Relaxed crystal structures

HfS5 (Cmcm), relaxed in vdW-DF3-opt2:
{"group": "Cmcm", "cell": {"a": 3.483, "b": 12.993, "c": 11.511}, "sites": [["Hf", "4c", 0, 0.1753, 0.25], ["S", "4c", 0, 0.8199, 0.25], ["S", "8f", 0, 0.2796, 0.0561], ["S", "8f", 0, 0.4449, 0.6577]]}

ZrS5 (Cmcm), relaxed in vdW-DF3-opt2:
{"group": "Cmcm", "cell": {"a": 3.51, "b": 13.037, "c": 11.542}, "sites": [["Zr", "4c", 0, 0.1733, 0.25], ["S", "4c", 0, 0.8181, 0.25], ["S", "8f", 0, 0.2791, 0.0553], ["S", "8f", 0, 0.448, 0.6584]]}

ZrSe5 (Cmcm), relaxed in vdW-DF3-opt2:
{"group": "Cmcm", "cell": {"a": 3.702, "b": 13.66, "c": 12.309}, "sites": [["Zr", "4c", 0, 0.1771, 0.25], ["Se", "4c", 0, 0.8262, 0.25], ["Se", "8f", 0, 0.2851, 0.061], ["Se", "8f", 0, 0.4402, 0.6521]]}
